Relaxed structures: amorphous Si94Sr6 oxynitride with 70% N

A learned potential made each cell by melting and quenching, and DFT then relaxed it at 0 K.

A cell of the glass, with its volume free (N42O18Si39Sr3), relaxed in r2SCAN+rVV10:
102
Lattice="10.7675 0 0 0 10.7675 0 0 0 10.7675" pbc="T T T"
N 5.435 8.955 0.048
N 0.814 2.622 0.093
N 10.184 0.189 0.165
O 6.425 0.753 0.205
Si 10.056 1.831 0.388
N 10.272 5.88 0.485
N 7.855 4.305 1.247
N 7.534 7.308 1.159
Si 8.608 5.911 1.271
Si 10.358 9.673 1.272
Si 3.66 1.74 1.424
O 4.606 3.059 1.629
Si 3.123 6.764 1.613
Si 4.805 9.485 1.651
Si 0.907 2.887 1.845
Si 6.33 0.61 1.872
N 4.566 0.437 1.965
N 10.154 2.074 2.067
Si 0.226 6.007 2.07
N 3.524 8.491 2.162
N 9.036 9.521 2.335
N 6.394 9.727 2.274
N 2.286 2.069 2.403
N 1.534 7.025 2.442
Si 7.59 8.594 2.385
N 3.955 5.63 2.529
N 0.718 9.73 2.54
N 7.463 1.709 2.655
Si 7.473 3.486 2.69
N 0.643 4.43 2.675
N 9.411 6.268 2.833
Si 4.568 4.14 2.886
Si 1.968 8.64 2.905
Si 9.1 1.667 3.323
O 6.165 4.092 3.389
Si 10.059 9.671 3.686
N 8.877 3.402 4.013
N 7.476 8.064 3.99
Si 2.452 2.241 4.115
Si 10.651 4.02 4.176
N 3.756 3.343 4.319
Si 8.765 7.007 4.281
N 9.881 0.505 4.392
N 0.829 2.714 4.618
N 2.098 8.717 4.619
N 10.082 8.212 4.664
Sr 3.168 6.471 4.803
O 6.041 10.279 5.016
N 2.198 0.8 5.068
Si 0.472 1.201 5.318
N 7.844 5.873 5.278
Si 6.826 8.945 5.378
O 5.072 5.289 5.5
Si 8.553 4.333 5.582
Si 0.692 8.354 5.613
N 10.249 4.872 5.653
Si 2.546 10.017 5.739
Si 4.295 3.851 5.898
Si 6.303 6.185 6.124
N 5.69 7.791 6.18
O 1.05 6.962 6.421
N 0.934 9.805 6.473
O 2.833 4.468 6.571
N 8.01 9.188 6.589
Sr 6.737 0.957 6.654
O 7.904 3.361 6.691
O 10.712 1.372 6.891
N 5.245 2.971 6.876
Si 0.019 5.797 7.039
N 3.475 9.513 6.971
Si 4.786 8.659 7.452
N 6.654 5.458 7.616
Si 0.422 0.059 7.711
Si 6.421 3.738 7.809
N 9.609 6.497 8.035
Si 7.451 9.038 8.126
Si 2.4 4.347 8.169
N 5.832 9.778 8.304
N 0.843 5.103 8.431
O 10.262 9.742 8.447
O 2.286 2.786 8.508
Si 7.95 6.142 8.496
O 4.157 7.45 8.452
O 1.423 0.491 8.953
O 3.655 4.933 8.984
N 7.335 7.597 9.104
Sr 1.974 8.531 9.089
N 6.541 3.181 9.34
Si 10.214 5.555 9.528
N 7.936 10.08 9.453
N 8.567 5.011 9.626
Si 4.073 6.326 9.698
Si 1.922 1.868 9.763
Si 9.507 9.857 9.856
Si 6.28 10.237 9.952
O 8.856 2.415 10.319
Si 7.776 3.651 10.31
O 5.523 6.19 10.433
O 3.212 1.455 10.645
Si 6.441 7.531 10.59
N 2.867 6.825 10.729
O 10.213 8.606 10.761

A cell of the glass, with its volume free (N40O18Si38Sr2), relaxed in r2SCAN+rVV10:
98
Lattice="10.7163 0 0 0 10.7163 0 0 0 10.7163" pbc="T T T"
N 3.847 1.627 0.018
N 9.537 5.785 0.082
N 7.368 7.957 0.116
Si 9.702 4.177 0.348
Si 5.029 0.353 0.353
N 6.728 1.055 0.538
O 4.861 7.05 0.473
N 1.343 9.768 0.645
N 9.567 0.168 0.718
N 8.032 3.574 0.669
Si 6.251 7.519 1.294
Si 1.878 8.283 1.316
Si 0.342 0.029 1.617
Si 8.117 0.674 1.601
Si 3.097 1.425 1.568
N 0.016 3.745 1.662
N 5.542 4.235 1.676
N 4.235 0.125 1.872
N 1.417 1.324 1.927
Si 7.282 4.626 1.927
O 7.013 6.238 1.968
O 0.632 7.63 2.133
O 3.224 8.313 2.171
N 2.979 3.07 2.406
Si 1.207 2.889 2.626
N 5.888 8.582 2.556
N 9.033 1.733 2.662
Si 4.202 4.155 2.721
Si 4.304 9.393 2.832
Si 9.612 3.284 2.908
N 7.845 10.469 3.036
N 10.603 10.033 3.127
N 8.385 4.424 3.198
Si 10.466 8.326 3.351
Si 7.26 8.997 3.584
Si 9.34 0.394 3.723
N 8.734 8.052 3.742
N 0.181 3.086 4.083
N 4.026 4.976 4.175
N 3.933 9.688 4.376
N 0.214 7.484 4.796
Si 8.2 4.671 4.888
O 6.575 4.955 4.906
O 9.764 0.898 5.2
Si 5.242 5.748 5.227
N 6.618 9.18 5.168
Si 9.276 7.476 5.284
Si 4.895 9.038 5.505
Si 10.041 2.508 5.563
O 8.749 5.995 5.618
N 8.553 3.289 5.719
Si 3.115 4.681 5.729
O 2.417 3.252 5.79
N 4.921 7.302 5.838
Si 1.181 7.336 6.208
O 1.873 8.816 6.349
N 2.448 6.139 6.358
O 2.11 0.824 6.633
N 9.026 8.592 6.581
Si 7.523 9.379 6.563
N 4.59 4.953 6.676
O 7.695 0.329 6.779
Sr 6.365 3.093 6.99
N 4.262 9.814 6.978
Si 1.893 2.363 7.128
N 0.136 2.642 7.123
Si 3.996 6.567 7.089
Si 2.578 10.06 7.064
N 0.295 6.889 7.548
N 6.487 8.895 7.907
Si 9.812 7.899 8.038
Si 5.214 9.922 8.342
Si 7.531 0.648 8.355
N 2.751 2.951 8.432
O 5.868 0.759 8.514
Si 9.963 2.334 8.599
O 4.101 7.177 8.588
N 8.422 7.24 8.732
O 2.291 9.922 8.68
N 8.169 2.173 8.837
O 10.512 0.874 9.041
Sr 1.355 5.375 9.171
Si 7.489 8.582 9.256
N 10.526 8.961 9.268
N 8.184 10.142 9.275
Si 3.893 2.93 9.626
N 5.701 3.216 9.643
O 10.359 3.476 9.693
Si 1.416 9.117 9.761
Si 9.741 10.374 9.831
N 4.769 9.57 9.995
O 6.693 5.546 10.094
Si 4.02 7.927 10.083
Si 8.159 6.465 10.212
Si 7.15 2.511 10.312
O 3.792 4.546 10.305
N 2.325 7.725 10.405
Si 5.43 4.643 10.602

A cell of the glass, with its volume free (N42O17Si39Sr2), relaxed in r2SCAN+rVV10:
100
Lattice="10.6467 0 0 0 10.6467 0 0 0 10.6467" pbc="T T T"
N 9.303 6.762 0.07
Si 0.388 6.948 0.249
O 9.819 1.388 0.342
N 3.305 4.267 0.474
N 2.295 6.77 0.609
Si 5.98 3.088 0.705
Si 2.292 8.607 0.827
Si 6.242 6.083 0.868
O 4.755 6.679 0.979
Si 2.211 3.059 1.111
N 0.595 8.591 1.058
Si 8.53 1.105 1.224
N 0.558 3.577 1.214
N 7.525 2.48 1.309
O 4.837 2.127 1.417
Si 3.43 5.761 1.438
Sr 5.369 9.883 1.461
N 6.23 4.535 1.582
Si 8.844 6.644 1.721
O 7.22 6.991 1.735
N 7.985 10.36 1.831
N 0.209 6.316 1.931
N 3.1 9.229 2.137
N 8.882 4.967 2.232
Si 10.578 4.71 2.319
Si 7.616 3.895 2.395
Si 0.223 7.878 2.631
N 2.526 2.473 2.768
N 9.179 7.909 2.934
Si 4.223 2.166 2.959
N 3.44 5.395 3.028
Si 8.195 9.321 3.16
O 0.918 10.427 3.324
O 4.688 0.709 3.506
O 6.639 8.804 3.574
Si 2.236 9.404 3.559
Si 1.185 2.782 3.881
N 0.501 4.37 3.891
N 10.213 1.934 3.954
N 5.076 3.17 4.033
N 7.718 3.665 4.107
N 1.175 8.028 4.08
Si 4.414 4.784 4.165
Si 10.454 0.288 4.416
N 8.893 10.193 4.507
O 5.861 5.605 4.694
Si 8.978 2.731 4.935
N 3.22 9.799 4.897
Sr 8.453 6.022 4.992
Si 4.45 0.341 5.123
Si 6.46 2.924 5.095
Si 6.21 8.613 5.206
N 7.679 1.768 5.545
N 1.556 2.923 5.622
Si 0.519 4.313 5.637
N 5.991 10.306 5.603
Si 7.696 0.104 5.745
Si 0.874 7.497 5.697
N 4.771 7.724 5.651
O 0.722 0.354 5.795
N 3.833 4.839 5.864
N 3.607 1.591 5.973
N 7.538 8.007 5.958
Si 5.035 6.09 6.063
Si 3.475 8.69 6.139
N 9.615 3.722 6.214
N 0.677 5.839 6.289
Si 1.873 1.378 6.386
Si 3.917 3.24 6.638
O 2.22 7.808 6.552
N 5.716 3.166 6.711
N 10.204 7.944 6.764
Si 8.621 8.599 7.084
O 8.414 10.241 7.122
O 5.935 6.073 7.421
O 3.777 9.642 7.377
Si 10.588 6.504 7.754
O 1.848 1.049 7.963
Si 9.375 3.888 7.991
N 9.133 5.636 8.146
Si 6.358 3.243 8.24
N 3.362 3.168 8.304
O 7.91 3.195 8.337
O 8.299 8.09 8.605
Si 5.465 6.798 8.842
N 10.502 3.259 8.966
N 3.922 5.983 9.034
O 5.315 8.422 8.981
Si 4.058 9.596 8.967
Si 2.911 1.55 9.127
N 0.929 6.693 9.167
Si 8.332 6.642 9.35
N 4.192 0.504 9.544
Si 3.903 4.267 9.501
Si 2.592 6.979 9.549
N 5.565 3.488 9.7
N 2.886 8.679 9.821
N 6.722 6.24 9.864
Si 0.227 2.569 10.387
N 1.896 1.979 10.472

A cell of the glass, with its volume free (N42O18Si39Sr3), relaxed in r2SCAN+rVV10:
102
Lattice="10.7719 0 0 0 10.7719 0 0 0 10.7719" pbc="T T T"
Si 1.761 0.521 0.021
O 1.474 4.277 0.028
O 7.704 2.014 0.088
N 9.861 8.54 0.116
Si 4.652 10.325 0.173
Si 0.791 8.499 0.311
O 3.331 0.493 0.406
Si 0.234 3.236 0.435
O 5.761 0.681 0.533
N 9.414 0.298 0.845
N 3.736 5.751 0.754
N 1.11 6.942 0.849
N 1.03 1.777 0.965
Si 2.024 5.496 0.958
N 1.168 10.01 1.032
Si 5.994 7.951 1.073
O 7.505 8.526 1.135
N 4.712 9.006 1.163
N 9.765 3.956 1.324
Si 8.856 9.421 1.294
Si 7.008 1.199 1.393
Si 0.164 0.511 1.773
O 5.492 4.121 1.989
Si 4.696 5.554 2.137
N 5.954 6.726 2.307
O 7.431 10.696 2.366
Si 0.615 6.751 2.457
N 1.581 5.324 2.603
O 9.823 6.387 2.741
N 6.944 2.126 2.847
Si 9.568 4.69 2.833
O 9.467 9.163 2.799
Sr 2.956 10.142 2.812
O 1.271 8.12 3.122
Si 6.489 3.699 3.234
N 7.807 4.863 3.263
N 0.475 0.397 3.404
O 3.903 5.555 3.541
Si 7.021 6.355 3.565
Si 7.34 0.761 3.931
Si 10.096 10.138 3.999
N 10.482 4.092 4.104
Si 1.23 4.775 4.179
O 8.862 0.373 4.484
N 5.663 4.089 4.721
N 6.244 10.386 4.713
Si 1.307 8.101 4.756
Si 4.026 4.692 4.922
N 6.73 7.26 4.942
N 1.127 6.42 5.04
O 2.749 8.982 4.964
N 2.453 3.903 5.156
N 10.676 9.029 5.246
N 6.941 1.902 5.478
Si 6.664 8.943 5.529
Sr 9.555 2.539 5.659
Si 5.927 0.67 6.075
Si 6.614 3.491 6.124
N 4.207 5.812 6.215
Si 5.52 6.907 6.324
N 5.114 8.56 6.347
Si 3.642 9.472 6.323
Si 0.368 6.046 6.539
N 9.553 6.726 6.524
Si 9.643 8.48 6.508
N 8.105 9.275 6.493
N 4.227 0.335 6.578
Si 1.67 3.36 6.736
N 7.929 4.346 6.743
O 0.374 4.434 6.776
N 0.783 1.97 7.051
O 5.451 3.218 7.224
Si 8.229 5.9 7.337
Si 3.101 5.597 7.544
N 2.486 9.101 7.497
N 1.612 6.465 7.643
N 6.64 6.646 7.568
N 6.457 0.339 7.698
N 2.911 3.918 7.864
Si 7.911 10.267 8.001
N 10.354 8.879 8.055
Si 4.843 0.419 8.248
Si 4.407 3.316 8.442
Si 0.031 1.531 8.479
Si 2.451 7.679 8.516
Si 1.136 9.633 8.46
N 9.121 0.67 8.581
N 3.758 6.617 8.785
O 4.332 1.797 8.978
N 8.616 6.554 9.049
Si 7.026 7.391 9.057
N 1.153 0.402 9.191
N 7.736 8.978 9.153
Si 9.32 8.186 9.335
O 4.627 10.01 9.333
O 5.043 4.404 9.522
N 1.678 8.559 9.681
N 10.197 2.572 9.78
Si 4.624 5.938 10.053
Si 9.071 1.305 10.23
N 6.013 6.914 10.374
Sr 7.938 4.495 10.529

A cell of the glass, with its volume free (N42O18Si39Sr3), relaxed in r2SCAN+rVV10:
102
Lattice="10.6644 0 0 0 10.6644 0 0 0 10.6644" pbc="T T T"
Si 10.068 7.397 0.202
N 7.067 9.808 0.23
Si 4.635 2.696 0.282
N 9.186 5.97 0.294
N 1.256 10.644 0.41
N 4.144 4.288 0.462
O 3.367 1.801 0.586
N 9.925 3.452 0.667
Si 2.811 0.302 0.82
N 9.638 8.856 0.814
N 6.317 5.943 0.883
N 3.311 6.793 1.004
Si 5.063 7.266 0.967
N 0.677 6.581 1.086
N 8.601 1.053 1.216
Si 10.514 5.024 1.271
N 6.033 2.868 1.387
Si 5.542 4.561 1.5
Si 3.144 5.094 1.566
Si 9.66 2.225 1.847
N 1.605 4.428 1.965
Si 7.21 1.753 2.071
N 5.405 8.407 2.119
Si 6.71 9.451 2.078
N 0.509 1.848 2.535
N 2.877 0.253 2.573
N 6.416 0.385 2.76
O 9.758 5.111 2.773
N 4.485 5.175 2.767
N 8.368 2.642 2.978
Sr 9.89 7.746 2.956
Si 1.169 0.277 3.051
Si 1.567 3.158 3.085
O 0.713 9.44 3.175
Sr 3.15 8.393 3.3
O 7.828 8.899 3.276
N 3.212 2.94 3.77
Si 3.197 1.216 4.008
Si 4.12 4.411 4.214
Si 9.907 4.777 4.339
Si 6.04 0.448 4.431
N 1.621 0.951 4.637
N 0.645 3.638 4.619
O 7.439 6.776 4.597
Si 8.304 2.529 4.663
O 4.49 0.714 4.769
O 2.927 5.37 4.892
N 0.177 6.074 5.005
Si 7.724 8.443 4.961
N 6.734 1.891 5.096
N 8.46 4.276 5.094
N 5.591 4.425 5.215
N 9.494 1.565 5.319
O 9.512 8.421 5.255
N 6.43 9.686 5.288
Si 0.446 1.898 5.391
Si 7.142 5.359 5.39
Si 1.462 4.995 5.503
O 3.115 9.203 5.452
Si 5.815 2.927 6.119
Si 10.523 7.389 6.065
O 4.373 2.52 6.724
N 4.758 7.617 6.703
Si 3.042 8.339 6.745
N 1.42 7.635 6.824
N 7.605 8.378 6.82
Si 5.967 8.909 6.801
O 0.868 1.925 6.971
N 6.994 5.82 7.048
N 1.526 4.611 7.105
Sr 8.535 0.343 7.187
Si 5.311 6.126 7.273
O 6.861 3.005 7.354
N 9.822 6.885 7.592
Si 8.083 7.033 7.742
Si 1.031 3.181 7.956
N 4.362 5.111 8.05
O 3.502 0.68 8.273
Si 3.879 2.243 8.277
Si 0.769 7.094 8.329
O 3.107 8.876 8.296
Si 2.778 4.857 8.359
N 5.757 9.677 8.38
O 10.275 3.411 8.703
N 2.531 3.166 8.804
Si 6.797 2.928 8.98
Si 4.078 9.997 8.951
N 1.865 6.046 9.209
N 7.498 7.295 9.329
N 8.06 1.814 9.428
N 5.221 2.426 9.366
O 9.596 10.451 9.481
N 7.673 4.279 9.625
N 0.708 8.133 9.732
Si 6.478 8.699 9.693
Si 9.104 3.265 9.838
O 5.147 7.871 10.123
Si 8.289 0.329 10.411
Si 7.59 5.846 10.374
Si 0.073 9.696 10.505
O 3.882 10.083 10.564
Si 1.917 6.968 10.656

A cell of the glass, with its volume free (N40O18Si38Sr2), relaxed in r2SCAN+rVV10:
98
Lattice="10.4952 0 0 0 10.4952 0 0 0 10.4952" pbc="T T T"
N 7.361 7.743 0.314
Si 8.634 9.085 0.312
Si 9.935 4.932 0.383
Si 2.367 5.529 0.506
N 0.72 6.095 0.552
O 8.755 0.274 0.697
O 10.462 3.394 0.736
O 5.536 0.64 0.826
Si 3.047 2.688 0.806
Si 0.332 7.805 0.773
N 1.925 8.455 0.918
N 4.633 3.218 1.377
O 5.928 5.677 1.441
Si 7.302 6.575 1.641
N 8.785 5.518 1.695
N 9.528 8.332 1.759
Si 5.419 1.801 2.003
Si 8.447 1.007 2.1
N 1.915 2.23 2.108
N 3.128 5.399 2.056
N 7.081 2.101 2.318
Si 0.4 3.014 2.291
Si 4.781 4.771 2.276
Si 2.589 8.626 2.486
O 4.269 8.56 2.483
N 9.502 2.185 2.848
O 2.034 10.131 2.946
N 0.582 4.521 3.075
N 7.151 7.641 3.057
N 4.285 1.223 3.211
Si 8.722 8.606 3.189
N 8.26 10.238 3.198
Si 2.544 1.165 3.326
Si 9.534 5.255 3.33
N 1.715 7.331 3.328
Si 2.007 5.55 3.376
Si 8.024 2.792 3.632
Si 5.553 8.276 3.571
N 5.191 4.721 3.88
N 8.281 4.386 4.16
N 5.969 9.775 4.358
O 10.078 6.301 4.477
N 9.848 8.696 4.506
Si 7.423 0.092 4.602
Si 4.732 0.355 4.614
Si 0.633 7.603 4.626
N 4.591 7.432 4.759
N 7.488 1.762 4.908
N 2.676 5.246 4.929
Si 4.394 5.708 4.94
O 3.485 9.877 4.943
N 2.249 1.79 5.01
O 10.387 0.668 5.445
Si 3.462 8.397 5.614
Si 7.729 4.818 5.729
Si 9.649 9.767 5.784
N 5.016 1.501 5.883
Si 3.57 2.352 5.944
N 1.776 8.08 5.879
O 6.889 6.213 6.016
O 8.039 9.933 5.976
O 6.52 3.806 6.236
Si 1.036 1.436 6.315
Si 6.623 2.195 6.309
Si 2.729 4.875 6.643
N 9.018 4.745 6.824
N 4.311 5.73 6.752
O 3.797 8.866 7.145
N 3.304 3.36 7.16
N 10.26 9.155 7.222
O 1.783 0.211 7.261
Si 5.825 6.263 7.305
Si 1.47 9.052 7.288
N 0.409 2.521 7.421
O 1.27 5.137 7.363
Si 10.45 4.114 7.638
N 7.293 1.859 7.802
N 5.872 7.782 8.13
Si 8.469 5.463 8.269
N 8.559 7.148 8.334
Si 7.074 0.383 8.448
Si 4.838 9.058 8.368
Si 9.327 8.617 8.481
N 5.426 0.146 8.657
N 6.736 5.505 8.684
O 1.83 8.33 8.685
Sr 5.114 3.44 8.96
N 8.065 9.685 9.015
N 9.614 4.641 9.214
Si 7.069 7.232 9.208
Sr 0.631 1.132 9.558
N 4.067 9.111 9.892
O 3.21 6.506 9.988
Si 2.767 8.097 9.996
N 10.114 8.689 9.97
Si 4.443 0.279 10.14
N 3.219 1.423 10.206
O 2.499 3.991 10.411
